Relaxed structures: Mg2InSbO6

The amount of Bi in Mg2InSbO6 was varied, by putting it in place of one Sb atom in cells of 70 and 40 atoms. In each cell the atoms and the lattice relaxed.

Bi substituting for Sb in Mg2InSbO6 (R3), 14.3% Bi, relaxed in HSE06:
{"group": "R3", "cell": {"a": 13.894, "c": 14.115}, "sites": [["Bi", "3a", 0, 0, 0.7039], ["In", "3a", 0, 0, 0.2106], ["In", "9b", 0.0483, 0.809, 0.8778], ["In", "9b", 0.143, 0.428, 0.21], ["Mg", "3a", 0, 0, 0.4931], ["Mg", "3a", 0, 0, 0.9998], ["Mg", "9b", 0.0479, 0.81, 0.1605], ["Mg", "9b", 0.0487, 0.808, 0.6659], ["Mg", "9b", 0.141, 0.4258, 0.4952], ["Mg", "9b", 0.1431, 0.4289, 0.9997], ["O", "9b", 0.0001, 0.3437, 0.7676], ["O", "9b", 0.0092, 0.6865, 0.273], ["O", "9b", 0.028, 0.4652, 0.2731], ["O", "9b", 0.0381, 0.1328, 0.1004], ["O", "9b", 0.0471, 0.1524, 0.4333], ["O", "9b", 0.0571, 0.4666, 0.6074], ["O", "9b", 0.0571, 0.4956, 0.9399], ["O", "9b", 0.0607, 0.152, 0.7689], ["O", "9b", 0.1261, 0.0895, 0.603], ["O", "9b", 0.1336, 0.7524, 0.4335], ["O", "9b", 0.1433, 0.7701, 0.7666], ["O", "9b", 0.1518, 0.1144, 0.2733], ["O", "9b", 0.152, 0.762, 0.0998], ["O", "9b", 0.1529, 0.0858, 0.9392], ["Sb", "9b", 0.0478, 0.8098, 0.3673], ["Sb", "9b", 0.1429, 0.429, 0.7008]]}

Bi substituting for Sb in Mg2InSbO6 (R3), 14.3% Bi, relaxed in r2SCAN:
{"group": "R3", "cell": {"a": 13.917, "c": 14.13}, "sites": [["Bi", "3a", 0, 0, 0.7043], ["In", "3a", 0, 0, 0.2108], ["In", "9b", 0.0482, 0.8089, 0.8782], ["In", "9b", 0.1429, 0.4279, 0.2104], ["Mg", "3a", 0, 0, 0.4936], ["Mg", "3a", 0, 0, 0.9999], ["Mg", "9b", 0.0479, 0.8101, 0.1609], ["Mg", "9b", 0.0486, 0.8079, 0.6661], ["Mg", "9b", 0.1409, 0.4257, 0.4956], ["Mg", "9b", 0.1432, 0.4289, 0.9999], ["O", "9b", 0.0099, 0.6867, 0.2727], ["O", "9b", 0.0104, 0.3339, 0.1009], ["O", "9b", 0.028, 0.4659, 0.2729], ["O", "9b", 0.0389, 0.1328, 0.1002], ["O", "9b", 0.0462, 0.1518, 0.4333], ["O", "9b", 0.0566, 0.4661, 0.6072], ["O", "9b", 0.0578, 0.4957, 0.9396], ["O", "9b", 0.0612, 0.1536, 0.7688], ["O", "9b", 0.1264, 0.0905, 0.6022], ["O", "9b", 0.1342, 0.7523, 0.4335], ["O", "9b", 0.1425, 0.7693, 0.7665], ["O", "9b", 0.152, 0.7627, 0.0998], ["O", "9b", 0.1522, 0.0851, 0.9388], ["O", "9b", 0.1524, 0.1145, 0.273], ["Sb", "9b", 0.0478, 0.8099, 0.3676], ["Sb", "9b", 0.1429, 0.4291, 0.701]]}

Bi substituting for Sb in Mg2InSbO6 (R3), 25% Bi, relaxed in HSE06:
{"group": "R3", "cell": {"a": 10.52, "c": 14.139}, "sites": [["Bi", "3a", 0, 0, 0.7037], ["In", "3a", 0, 0, 0.2106], ["In", "9b", 0.0007, 0.5006, 0.2108], ["Mg", "3a", 0, 0, 0.493], ["Mg", "3a", 0, 0, 0], ["Mg", "9b", 0.0035, 0.5021, 0.9993], ["Mg", "9b", 0.1682, 0.337, 0.8285], ["O", "9b", 0.0038, 0.8245, 0.4331], ["O", "9b", 0.0055, 0.3253, 0.4327], ["O", "9b", 0.0106, 0.8493, 0.1008], ["O", "9b", 0.024, 0.1862, 0.9396], ["O", "9b", 0.0241, 0.6868, 0.9406], ["O", "9b", 0.1525, 0.0082, 0.603], ["O", "9b", 0.1634, 0.476, 0.9396], ["O", "9b", 0.1663, 0.6815, 0.4355], ["Sb", "9b", 0.0005, 0.4999, 0.7008]]}

Bi substituting for Sb in Mg2InSbO6 (R3), 25% Bi, relaxed in PBEsol:
{"group": "R3", "cell": {"a": 10.57, "c": 14.149}, "sites": [["Bi", "3a", 0, 0, 0.705], ["In", "3a", 0, 0, 0.2119], ["In", "9b", 0.0008, 0.5007, 0.212], ["Mg", "3a", 0, 0, 0.0002], ["Mg", "3a", 0, 0, 0.4936], ["Mg", "9b", 0.0035, 0.5021, 0.9996], ["Mg", "9b", 0.1683, 0.3371, 0.8288], ["O", "9b", 0.0055, 0.826, 0.4331], ["O", "9b", 0.0064, 0.3469, 0.0993], ["O", "9b", 0.0091, 0.8496, 0.1008], ["O", "9b", 0.0247, 0.1855, 0.9386], ["O", "9b", 0.0249, 0.6862, 0.9398], ["O", "9b", 0.1533, 0.0098, 0.6019], ["O", "9b", 0.162, 0.4753, 0.9389], ["O", "9b", 0.1637, 0.6821, 0.4354], ["Sb", "9b", 0.0005, 0.4999, 0.7016]]}

Bi substituting for Sb in Mg2InSbO6 (R3), 25% Bi, relaxed in r2SCAN:
{"group": "R3", "cell": {"a": 10.541, "c": 14.151}, "sites": [["Bi", "3a", 0, 0, 0.7045], ["In", "3a", 0, 0, 0.211], ["In", "9b", 0.0009, 0.5008, 0.2112], ["Mg", "3a", 0, 0, 0.0001], ["Mg", "3a", 0, 0, 0.4935], ["Mg", "9b", 0.0036, 0.5022, 0.9995], ["Mg", "9b", 0.1683, 0.3372, 0.8288], ["O", "9b", 0.0044, 0.8254, 0.4331], ["O", "9b", 0.0062, 0.3263, 0.4327], ["O", "9b", 0.0098, 0.8492, 0.1008], ["O", "9b", 0.0243, 0.1856, 0.9392], ["O", "9b", 0.0247, 0.6864, 0.9403], ["O", "9b", 0.1535, 0.0096, 0.6023], ["O", "9b", 0.1625, 0.4756, 0.9393], ["O", "9b", 0.1642, 0.6814, 0.4355], ["Sb", "9b", 0.0005, 0.4999, 0.7011]]}
